Relaxed surfaces of Al2Si3Ni3 (R3m)

Miller indices refer to the conventional cell with roughly a = 3.9 Å, c = 23.7 Å. A slab's termination, or an adsorbate's site, needn't be the most stable one. Unless it was free, the lattice is the bulk crystal's, which may come from another functional.

A (0001) slab (4 Al, 6 Ni and 6 Si atoms), relaxed in r2SCAN with the first 6 atoms held:
16
Lattice="3.8941 0 0 -1.947 3.3724 0 0 0 28.2152" pbc="T T F"
Si 0 0 11.715
Ni 0 2.248 12.603
Si 1.947 1.124 13.346
Si 0 2.248 14.869
Ni 1.947 1.124 15.635
Al 0 0 16.452
Si 0 0 7.027
Ni 0 2.248 7.774
Al 1.947 1.124 8.427
Ni 0 0 9.392
Al 0 2.248 10.236
Ni 0 2.248 17.215
Al 1.947 1.124 18.141
Si 0 2.248 19.622
Ni 1.947 1.124 20.452
Si 0 0 21.034

A (10-14) slab (8 Al, 12 Ni and 12 Si atoms), relaxed in r2SCAN with the first 14 atoms held:
32
Lattice="3.8941 0 0 0 9.072 0 0 0 25.0528" pbc="T T F"
Si 0 1.634 10.506
Ni 0 6.153 10.516
Ni 1.947 2.962 11.042
Al 1.947 7.419 11.087
Si 0 4.165 11.65
Ni 0 8.655 11.676
Al 1.947 0.925 12.205
Si 0 6.602 12.848
Si 1.947 3.306 13.435
Ni 1.947 7.824 13.445
Al 0 0.019 14.016
Ni 0 4.634 13.971
Ni 1.947 1.254 14.605
Si 1.947 5.836 14.579
Si 0 3.347 7.229
Ni 1.947 4.483 7.694
Si 1.947 0.052 7.821
Al 0 5.831 7.904
Ni 0 1.308 8.221
Si 1.947 2.494 8.73
Ni 1.947 6.943 8.7
Al 0 8.279 9.261
Si 1.947 4.941 9.922
Al 0 2.602 15.164
Si 1.947 8.309 15.796
Ni 0 0.477 16.375
Si 0 5 16.374
Ni 1.947 6.28 16.792
Al 1.947 1.622 17.178
Si 0 7.44 17.303
Ni 0 2.958 17.487
Al 1.947 4.225 17.967

A (11-20) slab (12 Al, 18 Ni and 18 Si atoms), relaxed in r2SCAN:
48
Lattice="6.7448 0 0 2.2483 7.8792 0 0 0 23.7152" pbc="T T F"
Al 2.261 7.828 6.789
Al 4.471 1.7 6.935
Ni 2.25 0.78 6.959
Si 4.527 6.349 6.98
Ni 6.74 7.102 7.005
Si 2.256 3.218 7.055
Si 6.808 4.743 7.061
Ni 4.502 4.081 7.158
Al 3.353 0.023 8.885
Ni 5.648 0.777 8.908
Al 1.141 1.703 8.862
Si 5.655 3.167 8.905
Si 3.343 4.817 8.948
Si 7.846 6.309 8.874
Ni 3.323 7.115 8.97
Ni 7.881 4.048 9.096
Al 4.499 1.707 10.844
Al 6.729 0.035 10.883
Ni 2.249 0.783 10.886
Si 2.266 3.161 10.92
Ni 4.506 4.048 10.86
Si 6.726 4.802 10.932
Si 4.47 6.312 10.876
Ni 6.717 7.107 10.87
Al 3.357 0.035 12.832
Ni 5.621 0.783 12.83
Si 5.638 3.161 12.795
Si 3.353 4.802 12.784
Si 7.842 6.312 12.84
Ni 3.345 7.107 12.845
Al 1.126 1.707 12.871
Ni 7.878 4.048 12.856
Ni 4.508 4.048 14.62
Ni 6.696 7.115 14.745
Al 6.726 0.023 14.83
Ni 2.275 0.777 14.807
Si 2.282 3.167 14.81
Si 6.715 4.817 14.767
Si 4.473 6.309 14.841
Al 4.513 1.703 14.854
Ni 7.874 4.081 16.557
Si 5.629 3.218 16.66
Si 3.436 4.743 16.655
Si 7.9 6.349 16.735
Ni 3.368 7.102 16.71
Ni 5.622 0.78 16.757
Al 1.098 1.7 16.78
Al 5.634 7.828 16.927

A (10-17) slab (10 Al, 15 Ni and 15 Si atoms), relaxed in r2SCAN with the first 14 atoms held:
40
Lattice="3.8941 0 0 -1.947 11.1356 0 0 0 25.3965" pbc="T T F"
Si 0 9.403 10.81
Ni 1.947 10.826 10.977
Si 1.947 1.01 11.248
Si 1.947 3.676 11.762
Ni 0 5.013 12.017
Al 1.947 6.385 12.235
Ni 0 7.732 12.478
Al 1.947 9.166 12.635
Si 0 0.65 13.196
Ni 1.947 2.073 13.364
Si 0 3.393 13.634
Si 0 6.059 14.149
Ni 1.947 7.396 14.403
Al 0 8.768 14.621
Al 1.947 1.738 7.12
Si 0 10.254 7.234
Ni 0 0.323 7.359
Ni 0 2.89 7.767
Al 1.946 4.484 7.751
Si 1.946 7.023 8.432
Ni 0 8.485 8.655
Si 1.947 9.732 8.843
Si 0 1.327 9.398
Ni 1.947 2.653 9.636
Al 0 4.053 9.742
Ni 1.947 5.308 10.162
Al 0 6.772 10.211
Ni 1.947 10.119 14.907
Al 1.947 0.432 15.074
Si 1.947 3.037 15.616
Ni 0 4.397 15.65
Si 1.947 5.668 15.945
Si 1.947 8.481 16.561
Ni 0 9.842 16.794
Ni 1.947 1.427 17.228
Al 0 0.058 17.262
Al 0 2.845 17.55
Si 0 5.396 17.825
Ni 1.947 6.698 17.925
Si 0 7.962 18.144

A (0001) slab (2 Al, 3 Ni and 3 Si atoms), relaxed in RPBE with the first 4 atoms held:
8
Lattice="3.9588 0 0 -1.9794 3.4284 0 0 0 20.4459" pbc="T T F"
Si 0 0 5.752
Ni 0 2.286 6.517
Al 1.979 1.143 7.203
Ni 0 0 8.15
Al 0 2.286 9.048
Si 0 0 10.566
Ni 0 2.286 11.424
Si 1.979 1.143 12.028

A (0001) slab with CO added as an adsorbate (6 Al, 1 C, 9 Ni, 1 O and 9 Si atoms), relaxed in RPBE with the first 12 atoms held:
26
Lattice="0 6.8569 0 -5.9382 3.4284 0 0 0 20.4459" pbc="T T F"
Si -1.979 1.143 5.903
Si -3.959 4.571 5.903
Si 0 4.571 5.903
Ni -3.959 2.286 6.504
Ni 0 2.286 6.504
Ni -1.979 5.714 6.504
Si 0 0 7.366
Si -1.979 3.428 7.366
Si -3.959 6.857 7.366
Al -3.959 2.286 8.875
Al 0 2.286 8.875
Al -1.979 5.714 8.875
Ni -0.081 0.047 9.79
Ni -1.899 3.475 9.791
Ni -3.959 6.764 9.791
Al -2.204 1.272 10.869
Al -3.96 4.314 10.867
Al -5.715 8.129 10.867
Ni 0 2.286 11.386
Ni -1.98 5.714 11.386
Si -0.03 0.017 12.234
Si -1.951 3.445 12.236
Si -3.959 6.824 12.236
Ni -3.959 2.286 12.848
C -3.968 2.291 14.666
O -3.975 2.295 15.82

A (0001) slab with CO added as an adsorbate (6 Al, 1 C, 9 Ni, 1 O and 9 Si atoms), relaxed in RPBE with the first 12 atoms held:
26
Lattice="0 6.8569 0 -5.9382 3.4284 0 0 0 20.4459" pbc="T T F"
Si -1.979 1.143 5.903
Si -3.959 4.571 5.903
Si 0 4.571 5.903
Ni -3.959 2.286 6.504
Ni 0 2.286 6.504
Ni -1.979 5.714 6.504
Si 0 0 7.366
Si -1.979 3.428 7.366
Si -3.959 6.857 7.366
Al -3.959 2.286 8.875
Al 0 2.286 8.875
Al -1.979 5.714 8.875
Ni -2.024 3.454 9.84
Ni -0.003 6.795 9.768
Ni -3.907 6.891 9.768
Al -1.857 1.217 10.796
Al -0.003 4.427 10.796
Al -4.165 4.69 10.772
Ni -3.98 2.304 11.356
Ni -2.007 5.722 11.357
Si -2.182 3.545 12.234
Si -0.018 6.797 12.219
Si -3.917 6.902 12.22
Ni -0.045 2.311 12.298
C -1.073 2.904 13.74
O -1.063 2.899 14.923

A (0001) slab (6 Al, 9 Ni and 9 Si atoms), relaxed in RPBE with the first 12 atoms held:
24
Lattice="0 6.8569 0 -5.9382 3.4284 0 0 0 20.4459" pbc="T T F"
Si -1.979 1.143 5.903
Si -3.959 4.571 5.903
Si 0 4.571 5.903
Ni -3.959 2.286 6.504
Ni 0 2.286 6.504
Ni -1.979 5.714 6.504
Si 0 0 7.366
Si -1.979 3.428 7.366
Si -3.959 6.857 7.366
Al -3.959 2.286 8.875
Al 0 2.286 8.875
Al -1.979 5.714 8.875
Ni -0.073 0.042 9.784
Ni -1.908 3.47 9.785
Ni -3.959 6.774 9.785
Al -2.17 1.253 10.847
Al -3.96 4.353 10.845
Al -5.749 8.11 10.845
Ni 0 2.286 11.354
Ni -1.98 5.714 11.354
Si -0.042 0.024 12.23
Si -1.939 3.453 12.232
Si -3.959 6.809 12.232
Ni -3.959 2.286 12.423
